Relaxed structures from a DFT study of MoH adsorbed on Si-terminated hexagonal MoSi2(10-11)

They can include metastable forms and reference structures, such as a clean host or a free molecule. Learned potentials proposed many of the starting structures, and made any amorphous part.

A slab (HMo19Si42), relaxed in rev-vdW-DF2 with the first 27 atoms held:
62
Lattice="10.3614 0 0 -1.1248 10.3002 0 0 0 22.5" pbc="T T F"
Si 4.466 0.665 6
Si 9.451 2.389 6.018
Si 7.545 4.098 6
Si 2.169 5.822 6.018
Si 0.262 7.532 6
Si 5.248 9.255 6.018
Si 1.502 1.751 6.596
Si 4.58 5.184 6.596
Si 7.659 8.617 6.596
Si 7.383 1.099 7.139
Mo 5.476 2.832 7.148
Si 0.1 4.532 7.139
Mo 8.555 6.265 7.148
Si 3.179 7.965 7.139
Mo 1.273 9.699 7.148
Mo 9.818 0.487 7.717
Mo 2.536 3.92 7.717
Mo 5.614 7.354 7.717
Si 3.408 1.566 8.296
Mo 8.417 3.292 8.287
Si 6.487 4.999 8.296
Mo 1.134 6.726 8.287
Si -0.796 8.433 8.296
Mo 4.213 10.159 8.287
Si 0.491 2.657 8.839
Si 3.57 6.09 8.839
Si 6.649 9.524 8.839
Si 1.406 0.363 9.36
Si 6.359 2.112 9.431
Si 4.473 3.808 9.373
Si 9.435 5.554 9.421
Si 7.54 7.236 9.383
Si 2.163 8.956 9.428
Si 8.738 1.47 10.057
Si 1.47 4.91 10.076
Si 4.569 8.339 10.075
Mo 2.325 2.555 10.519
Mo 5.436 5.985 10.467
Mo 8.498 9.422 10.485
Si 4.291 0.836 10.56
Si 7.353 4.245 10.63
Si 0.081 7.69 10.595
Mo 9.777 3.632 11.089
Mo 6.71 0.168 11.175
Mo 2.514 7.035 11.19
Mo 5.269 3.065 11.617
Mo 8.342 6.499 11.635
Mo 1.063 9.905 11.613
Si 0.32 1.258 11.717
Si 3.391 4.689 11.787
Si 6.459 8.135 11.832
Si 3.469 9.27 12.221
Si 7.679 2.359 12.316
Si 0.383 5.798 12.256
Si 8.759 0.072 12.831
Si 3.342 1.683 12.784
Si 6.301 5.165 12.826
Si 4.562 6.838 12.82
Si 9.42 8.593 12.804
Si 1.276 3.4 12.869
Mo 9.663 2.157 13.765
H 8.225 3.16 13.819

A slab (HMo19Si42), relaxed in rev-vdW-DF2 with the first 27 atoms held:
62
Lattice="10.3614 0 0 -1.1248 10.3002 0 0 0 22.5" pbc="T T F"
Si 4.466 0.665 6
Si 9.451 2.389 6.018
Si 7.545 4.098 6
Si 2.169 5.822 6.018
Si 0.262 7.532 6
Si 5.248 9.255 6.018
Si 1.502 1.751 6.596
Si 4.58 5.184 6.596
Si 7.659 8.617 6.596
Si 7.383 1.099 7.139
Mo 5.476 2.832 7.148
Si 0.1 4.532 7.139
Mo 8.555 6.265 7.148
Si 3.179 7.965 7.139
Mo 1.273 9.699 7.148
Mo 9.818 0.487 7.717
Mo 2.536 3.92 7.717
Mo 5.614 7.354 7.717
Si 3.408 1.566 8.296
Mo 8.417 3.292 8.287
Si 6.487 4.999 8.296
Mo 1.134 6.726 8.287
Si -0.796 8.433 8.296
Mo 4.213 10.159 8.287
Si 0.491 2.657 8.839
Si 3.57 6.09 8.839
Si 6.649 9.524 8.839
Si 1.402 0.354 9.373
Si 6.34 2.098 9.427
Si 4.462 3.808 9.376
Si 9.443 5.537 9.4
Si 7.548 7.247 9.382
Si 2.188 8.951 9.408
Si 8.72 1.478 10.073
Si 1.489 4.907 10.07
Si 4.584 8.347 10.084
Mo 2.336 2.536 10.485
Mo 5.42 5.988 10.481
Mo 8.548 9.442 10.537
Si 4.287 0.817 10.606
Si 7.319 4.245 10.564
Si 0.084 7.673 10.557
Mo 9.752 3.681 11.136
Mo 6.733 0.181 11.207
Mo 2.508 7.048 11.174
Si 0.298 1.403 11.611
Mo 5.239 3.041 11.62
Mo 8.328 6.437 11.607
Mo 1.075 9.879 11.659
Si 3.377 4.688 11.866
Si 6.435 8.097 11.861
Si 0.411 5.826 12.228
Si 3.476 9.25 12.248
Si 7.632 2.468 12.279
Si 1.423 3.41 12.848
Si 6.268 5.146 12.82
Si 8.63 0.11 12.9
Si 3.195 1.74 12.866
Si 4.561 6.875 12.859
Si 9.242 8.266 12.918
Mo 0.608 0.126 13.62
H 1.34 0.338 15.191

A slab (HMo19Si42), relaxed in rev-vdW-DF2 with the first 27 atoms held:
62
Lattice="10.3614 0 0 -1.1248 10.3002 0 0 0 22.5" pbc="T T F"
Si 4.466 0.665 6
Si 9.451 2.389 6.018
Si 7.545 4.098 6
Si 2.169 5.822 6.018
Si 0.262 7.532 6
Si 5.248 9.255 6.018
Si 1.502 1.751 6.596
Si 4.58 5.184 6.596
Si 7.659 8.617 6.596
Si 7.383 1.099 7.139
Mo 5.476 2.832 7.148
Si 0.1 4.532 7.139
Mo 8.555 6.265 7.148
Si 3.179 7.965 7.139
Mo 1.273 9.699 7.148
Mo 9.818 0.487 7.717
Mo 2.536 3.92 7.717
Mo 5.614 7.354 7.717
Si 3.408 1.566 8.296
Mo 8.417 3.292 8.287
Si 6.487 4.999 8.296
Mo 1.134 6.726 8.287
Si -0.796 8.433 8.296
Mo 4.213 10.159 8.287
Si 0.491 2.657 8.839
Si 3.57 6.09 8.839
Si 6.649 9.524 8.839
Si 1.384 0.372 9.375
Si 6.372 2.103 9.395
Si 4.471 3.813 9.385
Si 9.464 5.512 9.415
Si 7.562 7.219 9.362
Si 2.134 8.967 9.421
Si 8.774 1.469 10.075
Si 1.505 4.903 10.059
Si 4.511 8.335 10.063
Mo 2.351 2.551 10.485
Mo 8.49 9.386 10.494
Si 4.24 0.794 10.556
Si 7.373 4.235 10.598
Mo 5.495 6.003 10.554
Si 0.085 7.676 10.611
Mo 6.668 0.244 11.121
Mo 9.805 3.585 11.172
Mo 2.526 7.048 11.152
Mo 5.242 2.981 11.604
Si 6.456 8.246 11.566
Mo 1.036 9.907 11.623
Mo 8.411 6.434 11.684
Si 0.318 1.255 11.854
Si 3.335 4.696 11.884
Si 7.684 2.374 12.229
Si 0.461 5.783 12.231
Si 3.441 9.325 12.276
Si 3.178 1.689 12.815
Si 7.521 10.25 12.85
Si 1.504 3.454 12.876
Si 9.351 8.636 12.864
Si 5.812 4.813 13.006
Si 4.285 7.024 12.951
H 8.223 5.862 13.459
Mo 6.676 6.938 13.531

A slab (HMo19Si42), relaxed in rev-vdW-DF2 with the first 27 atoms held:
62
Lattice="10.3614 0 0 -1.1248 10.3002 0 0 0 22.5" pbc="T T F"
Si 4.466 0.665 6
Si 9.451 2.389 6.018
Si 7.545 4.098 6
Si 2.169 5.822 6.018
Si 0.262 7.532 6
Si 5.248 9.255 6.018
Si 1.502 1.751 6.596
Si 4.58 5.184 6.596
Si 7.659 8.617 6.596
Si 7.383 1.099 7.139
Mo 5.476 2.832 7.148
Si 0.1 4.532 7.139
Mo 8.555 6.265 7.148
Si 3.179 7.965 7.139
Mo 1.273 9.699 7.148
Mo 9.818 0.487 7.717
Mo 2.536 3.92 7.717
Mo 5.614 7.354 7.717
Si 3.408 1.566 8.296
Mo 8.417 3.292 8.287
Si 6.487 4.999 8.296
Mo 1.134 6.726 8.287
Si -0.796 8.433 8.296
Mo 4.213 10.159 8.287
Si 0.491 2.657 8.839
Si 3.57 6.09 8.839
Si 6.649 9.524 8.839
Si 1.383 0.374 9.376
Si 6.364 2.104 9.4
Si 4.469 3.814 9.383
Si 9.47 5.517 9.408
Si 7.56 7.221 9.373
Si 2.136 8.966 9.427
Si 8.77 1.474 10.07
Si 1.505 4.914 10.084
Si 4.516 8.345 10.072
Mo 2.341 2.555 10.481
Mo 5.469 6.009 10.537
Mo 8.494 9.404 10.484
Si 4.24 0.812 10.565
Si 7.366 4.24 10.558
Si 0.083 7.684 10.606
Mo 6.672 0.248 11.136
Mo 9.791 3.614 11.175
Mo 2.529 7.048 11.206
Mo 5.249 3.004 11.608
Si 6.455 8.27 11.609
Mo 1.036 9.909 11.62
Mo 8.357 6.447 11.66
Si 0.297 1.254 11.865
Si 3.356 4.664 11.862
Si 7.693 2.392 12.229
Si 0.397 5.817 12.248
Si 3.428 9.335 12.279
Si 3.189 1.713 12.82
Si 7.578 10.278 12.848
Si 1.482 3.441 12.859
Si 6.164 4.834 12.918
Si 4.425 6.978 12.901
Si 9.352 8.607 12.866
Mo 6.762 6.996 13.621
H 7.489 7.217 15.194
